Relaxed structures: amorphous Fe66B13Co11Mo10

A learned potential made each cell by melting and quenching, and DFT then relaxed it at 0 K.

A cell of the glass, with its volume free (13 B, 11 Co, 66 Fe and 10 Mo atoms), relaxed in r2SCAN:
100
Lattice="10.4453 0 0 0 10.4453 0 0 0 10.4453" pbc="T T T"
Mo 9.325 8.846 0.06
Fe 1.038 6.804 0.238
Co 5.173 6.8 0.166
Mo 5.15 3.971 0.486
Fe 7.645 3.19 0.731
B 3.049 7.427 0.664
Fe 8.42 0.821 0.849
Fe 10.286 2.955 0.782
Fe 1.59 9.036 0.959
Mo 6.414 9.433 0.954
Fe 3.84 10.188 1.062
Fe 9.055 5.262 1.157
Fe 7.654 7.298 1.159
Fe 5.682 1.514 1.292
Co 2.397 3.317 1.42
Fe 3.389 5.528 1.392
Fe 1.706 0.955 1.527
B 10.257 9.986 1.72
Fe 0.98 5.108 2.016
Mo 6.345 5.432 2.06
Co 4.42 7.959 2.123
Fe 9.974 7.274 2.282
B 6.338 3.162 2.427
Fe 9.994 1.411 2.592
Fe 2.104 7.19 2.6
Fe 8.375 9.259 2.629
Fe 8.599 3.467 2.833
Fe 7.336 1.255 2.919
Fe 3.518 1.505 2.932
Fe 4.307 3.794 2.948
Fe 5.306 10.131 3.13
B 9.818 5.095 3.189
Fe 0.984 3.199 3.502
Fe 6.525 7.891 3.546
Fe 3.03 9.568 3.467
Mo 0.604 9.115 3.694
Fe 4.638 6.221 3.847
Fe 8.158 6.152 3.804
Fe 5.479 2.112 4.23
Fe 6.691 4.213 4.22
Fe 2.551 5.088 4.155
Fe 9.15 0.284 4.385
Fe 1.593 0.978 4.413
Fe 0.33 6.312 4.501
Co 9.419 4.102 4.944
B 4.699 4.379 4.908
Fe 2.553 7.544 4.867
Fe 8.916 8.304 4.965
Mo 6.678 10.098 5.044
Fe 7.861 2.146 5.097
Fe 3.193 2.892 5.291
Fe 4.709 8.136 5.328
Fe 4.064 0.538 5.383
B 0.063 9.994 5.747
Fe 10.339 1.883 5.778
Fe 6.161 5.809 5.936
B 7.773 4.171 6.026
Fe 1.081 4.187 6.065
B 1.774 6.154 6.087
Fe 2.209 9.751 6.179
Fe 0.586 7.952 6.341
Fe 3.719 5.501 6.39
Fe 8.889 6.189 6.386
Fe 6.909 8.009 6.395
Fe 5.671 3.359 6.532
Fe 8.585 0.018 6.586
Co 1.999 1.675 6.928
Fe 6.332 1.111 7.008
B 9.388 4.381 7.077
Fe 2.854 7.614 7.395
Mo 4.731 9.477 7.372
Mo 8.47 2.391 7.475
B 6.93 9.674 7.663
Fe 0.195 0.181 7.797
Fe 4.157 1.826 7.786
Co 7.245 4.721 7.807
Mo 9.03 8.376 7.82
Fe 0.624 5.935 7.902
Co 0.324 3.139 8.044
Fe 2.67 3.882 7.959
B 7.489 6.68 7.97
Fe 5.234 6.79 7.992
Co 4.866 4.426 8.513
Fe 1.039 8.461 8.872
Fe 8.093 0.246 9.043
Mo 2.659 10.422 9.028
Fe 6.512 2.541 9.133
Fe 6.814 8.241 9.193
Fe 9.044 4.185 9.321
Fe 3.067 6.09 9.327
Fe 5.544 0.268 9.422
Co 1.734 2.252 9.562
Co 9.28 6.545 9.564
B 8.848 2.111 9.712
Fe 3.991 8.507 9.666
Fe 7.028 5.594 9.89
B 3.045 4.019 10.045
Co 1.045 4.598 9.977
Fe 0.136 0.602 10.178
Fe 3.821 1.905 10.393

A cell of the glass, with its volume free (13 B, 11 Co, 66 Fe and 10 Mo atoms), relaxed in r2SCAN:
100
Lattice="10.4418 0 0 0 10.4418 0 0 0 10.4418" pbc="T T T"
Fe 8.839 8.729 0.024
Fe 3.653 1.377 0.249
B 8.487 1.433 0.192
Fe 2.043 3.378 0.19
Fe 10.243 2.666 0.515
Fe 4.472 9.519 0.811
Fe 0.615 5.474 0.946
Fe 8.592 6.465 0.912
Fe 2.395 7.509 0.867
Fe 7.162 10.251 1.049
Fe 5.778 1.884 1.187
Co 4.358 5.824 1.256
Fe 6.518 7.548 1.336
Fe 2.126 9.807 1.358
Mo 10.013 0.269 1.492
B 2.581 5.06 1.5
Fe 0.093 7.95 1.605
B 4.407 7.748 1.684
Fe 3.743 3.183 1.876
Fe 9.071 4.275 1.888
Fe 8.05 2.178 2.043
Mo 6.317 4.527 1.966
Fe 1.745 1.56 2.107
B 9.913 6.089 2.615
Fe 4.084 0.703 2.672
B 10.029 2.441 2.661
Fe 1.337 3.817 2.72
Fe 8.407 8.923 2.743
Fe 5.647 9.133 3.003
Mo 1.723 6.539 3.123
Fe 6.779 0.649 3.307
Fe 7.878 6.011 3.285
Co 0.624 9.431 3.345
Fe 5.141 6.689 3.35
Fe 3.675 4.811 3.529
Mo 3.269 8.66 3.468
Fe 5.476 2.687 3.594
B 6.919 7.779 3.716
Fe 9.006 0.913 4.019
Fe 7.707 3.429 4.077
Fe 9.97 4.427 4.095
Fe 3.119 2.388 4.232
Fe 9.691 7.408 4.22
Co 0.644 1.825 4.303
Fe 2.171 0.119 4.697
Fe 4.902 0.205 4.977
Fe 5.88 5.281 5.151
B 7.455 7.103 5.196
Fe 7.623 9.273 5.2
Fe 3.314 6.674 5.266
Co 1.364 8.21 5.329
Fe 0.878 5.773 5.444
Fe 5.368 8.07 5.371
Fe 7.053 1.408 5.536
Fe 10.098 9.778 5.474
Co 3.659 4.349 5.738
Fe 8.473 5.407 5.681
Fe 5.259 2.884 5.919
Fe 1.374 3.343 5.875
B 7.14 3.819 6.131
Mo 9.302 2.942 6.237
Fe 3.296 1.188 6.42
Fe 3.311 9.016 6.547
Fe 9.542 7.407 6.692
Fe 8.773 0.554 7.028
Fe 0.821 1.149 6.95
Fe 6.191 9.869 7.026
B 5.241 1.301 7.177
Co 2.313 4.986 7.33
Mo 6.698 7.058 7.289
Fe 1.649 7.172 7.371
Fe 4.179 6.524 7.477
Fe 7.043 2.453 7.65
Fe 10.339 5.255 7.587
B 2.392 0.043 7.879
Co 5.499 4.466 7.888
Co 7.962 4.692 7.896
B 4.894 8.403 7.902
Co 8.416 8.964 8.015
Fe 0.494 9.292 7.972
Mo 3.205 2.67 8.242
Fe 0.876 3.303 8.464
Fe 4.357 10.391 8.562
Fe 9.203 2.428 8.709
Fe 8.469 6.783 8.969
Fe 7.307 0.583 9.134
Co 5.399 2.101 9.15
Fe 2.637 8.668 9.14
Co 9.626 0.269 9.384
Fe 6.378 8.821 9.453
Mo 2.486 5.638 9.569
Fe 0.351 7.248 9.55
Mo 1.491 0.883 9.695
Fe 9.582 4.757 9.757
Fe 4.585 7.33 9.83
Fe 6.439 5.782 9.863
B 5.56 0.357 10.176
Mo 7.368 3.418 10.232
Fe 4.608 4.012 10.186
B 0.628 9.26 10.335

A cell of the glass, with its volume free (13 B, 11 Co, 66 Fe and 10 Mo atoms), relaxed in r2SCAN:
100
Lattice="10.4446 0 0 0 10.4446 0 0 0 10.4446" pbc="T T T"
Co 1.505 7.11 0.041
Fe 1.184 4.585 0.198
Fe 5.283 5.849 0.164
Fe 7.527 7.576 0.218
Co 8.996 4.031 0.278
B 5.249 8.135 0.339
Fe 6.624 3.459 0.379
Fe 4.019 3.705 0.449
Fe 8.538 1.379 0.642
B 2.955 5.763 0.652
Fe 6.715 9.853 1.05
Fe 0.329 2.379 1.269
Fe 9.108 9.403 1.266
Fe 9.796 6.977 1.37
B 1.533 0.6 1.548
Fe 3.436 7.684 1.571
Fe 1.177 8.893 1.569
Fe 7.754 5.547 1.714
Fe 4.392 9.9 1.674
Fe 5.869 1.817 1.925
B 4.062 5.652 1.952
Fe 3.25 1.719 2.181
Fe 2.472 4.047 2.192
Fe 5.769 7.39 2.186
Fe 10.261 4.434 2.294
Fe 1.498 6.302 2.396
Fe 8.382 2.856 2.515
Mo 5.702 4.447 2.703
Fe 10.154 0.454 2.778
Fe 8.062 8.092 2.898
B 6.037 9.455 2.873
Fe 7.639 0.426 3.175
Fe 2.274 10.21 3.316
B 2.263 8.004 3.357
Fe 1.082 2.256 3.584
Fe 9.539 6.192 3.624
Fe 0.078 8.557 3.665
Fe 4.956 0.651 3.913
Fe 4.333 8.594 3.88
Fe 3.934 3.161 3.98
Mo 3.659 6.128 4.093
Co 6.447 2.502 4.233
Fe 6.616 6.523 4.214
B 9.992 3.654 4.268
Fe 1.424 4.54 4.27
Mo 7.863 4.498 4.406
Co 8.988 1.931 4.738
Mo 6.61 8.916 4.824
Fe 1.064 6.827 4.904
Fe 8.896 9.878 5.102
Fe 2.864 1.456 5.28
Fe 5.391 4.702 5.423
Mo 0.672 0.306 5.539
Mo 2.478 8.713 5.511
Fe 8.805 7.465 5.583
Fe 6.959 0.811 5.739
Fe 9.724 5.159 5.866
B 0.152 8.589 5.892
Fe 4.964 7.411 6.098
Fe 4.683 10.251 6.087
Fe 4.995 2.276 6.186
B 1.354 5.312 6.184
Mo 0.647 2.999 6.279
Mo 3.179 4.068 6.376
Fe 7.096 3.284 6.743
Fe 7.152 5.966 6.664
B 2.563 10.43 6.848
Co 2.748 6.604 6.973
Fe 8.972 1.502 7.057
Fe 0.134 6.953 7.234
Fe 6.909 9.207 7.266
Fe 9.535 9.495 7.574
Fe 5.035 5.626 7.786
Fe 4.057 8.919 7.752
Fe 8.986 4.258 7.867
Fe 1.028 0.975 8.036
Fe 6.18 1.095 8.028
Co 0.92 4.841 8.058
Fe 3.64 1.05 8.158
Fe 8.348 7.347 8.211
Mo 1.561 8.869 8.207
Co 2.312 2.975 8.448
B 1.663 6.64 8.631
Fe 5.137 3.385 8.68
Co 6.034 7.504 8.776
B 9.453 0.947 8.941
Co 7.837 2.447 9.036
Fe 3.101 5.092 9.071
Fe 10.386 2.764 9.246
Fe 7.219 5.174 9.191
Fe 7.971 10.013 9.347
Fe 3.652 7.39 9.473
Fe 5.409 9.732 9.511
Fe 9.787 5.899 9.562
Co 9.953 8.34 9.75
B 6.646 1.152 10.207
Mo 2.772 9.824 10.191
Fe 0.237 0.187 10.335
Co 4.671 1.435 10.322
Fe 2.256 1.926 10.411

A cell of the glass, with its volume free (13 B, 11 Co, 66 Fe and 10 Mo atoms), relaxed in r2SCAN:
100
Lattice="10.448 0 0 0 10.448 0 0 0 10.448" pbc="T T T"
Fe 6.307 5.76 0.146
Fe 4.629 7.442 0.122
Co 4.922 3.566 0.21
Fe 10.225 2.804 0.311
Co 2.309 3.077 0.274
Fe 5.716 9.669 0.295
Fe 6.532 1.623 0.397
Fe 9.722 6.752 0.353
Mo 1.305 0.488 0.515
Mo 3.996 1.123 0.531
Fe 8.683 0.547 0.922
Fe 1.031 5.23 1.198
Fe 7.123 3.702 1.287
Mo 1.154 8.153 1.568
B 1.073 3.231 1.92
Fe 8.608 8.431 1.856
B 10.17 9.845 1.889
Co 3.295 6.771 2.018
Fe 7.712 5.965 2.104
Fe 5.973 7.918 2.187
Mo 3.622 9.326 2.19
Fe 3.004 4.241 2.258
Fe 6.118 0.15 2.413
Fe 9.391 4.046 2.357
Fe 5.096 2.739 2.461
Mo 5.299 5.308 2.499
Mo 10.352 1.57 2.705
Fe 2.54 1.876 2.708
Fe 7.747 1.927 2.652
B 4.298 0.884 2.814
Fe 10.015 6.48 2.865
B 1.651 6.146 2.987
Fe 1.402 10.198 3.172
Fe 8.211 10.176 3.454
Fe 7.062 3.697 3.946
Fe 1.04 4.054 3.913
Co 7.619 7.515 3.919
Fe 10.206 8.68 3.861
Fe 4.621 7.451 4.241
Fe 2.238 7.971 4.225
B 4.974 4.015 4.439
Co 8.772 5.248 4.407
Fe 3.118 5.508 4.408
Fe 5.549 1.56 4.521
Fe 3.48 10.441 4.527
Fe 9.418 2.909 4.641
Fe 5.859 9.45 4.597
Fe 1.48 1.677 4.938
Co 0.776 6.247 4.883
B 9.396 7.155 4.944
Fe 6.223 5.641 4.96
Fe 9.976 0.289 5.124
B 1.399 9.705 5.132
Co 3.343 3.016 5.154
Co 7.823 1.364 5.389
Fe 8.15 8.992 5.621
B 3.558 7.182 5.949
Co 0.079 8.313 6.3
Fe 4.214 5.278 6.424
Fe 8.046 6.605 6.362
Mo 5.727 3.127 6.5
Fe 8.029 3.991 6.454
Fe 1.767 4.169 6.519
Fe 2.969 9.064 6.514
Fe 4.075 1.011 6.605
Fe 5.705 7.534 6.613
Fe 6.415 0.055 6.738
Fe 10.031 5.291 6.657
Fe 10.239 2.292 6.768
Fe 1.243 0.275 6.916
B 2.235 2.11 6.938
B 6.386 5.261 7.009
Fe 1.78 6.7 6.965
Co 9.161 10.221 7.339
Fe 7.842 1.829 7.788
Co 7.66 8.431 7.931
B 2.909 5.349 8.178
Fe 3.71 7.307 8.234
Mo 3.61 3.252 8.337
Fe 9.864 7.22 8.391
Fe 9.312 3.583 8.489
Fe 1.257 9.005 8.481
Mo 4.863 9.468 8.479
Fe 5.115 5.419 8.597
Fe 7.673 5.932 8.556
Fe 2.839 0.66 8.651
Fe 5.472 1.457 8.719
Fe 1.208 2.368 8.744
B 5.924 7.371 8.865
Fe 6.716 3.63 9.02
Fe 9.83 1.034 9.13
Mo 0.908 4.863 9.068
Fe 7.513 10.354 9.263
Fe 1.752 7.032 9.736
B 8.284 2.397 9.966
Fe 9.788 9.123 10.05
Fe 2.947 9.124 10.237
Fe 7.4 7.948 10.309
Fe 8.751 4.723 10.428
Fe 3.379 5.315 10.36
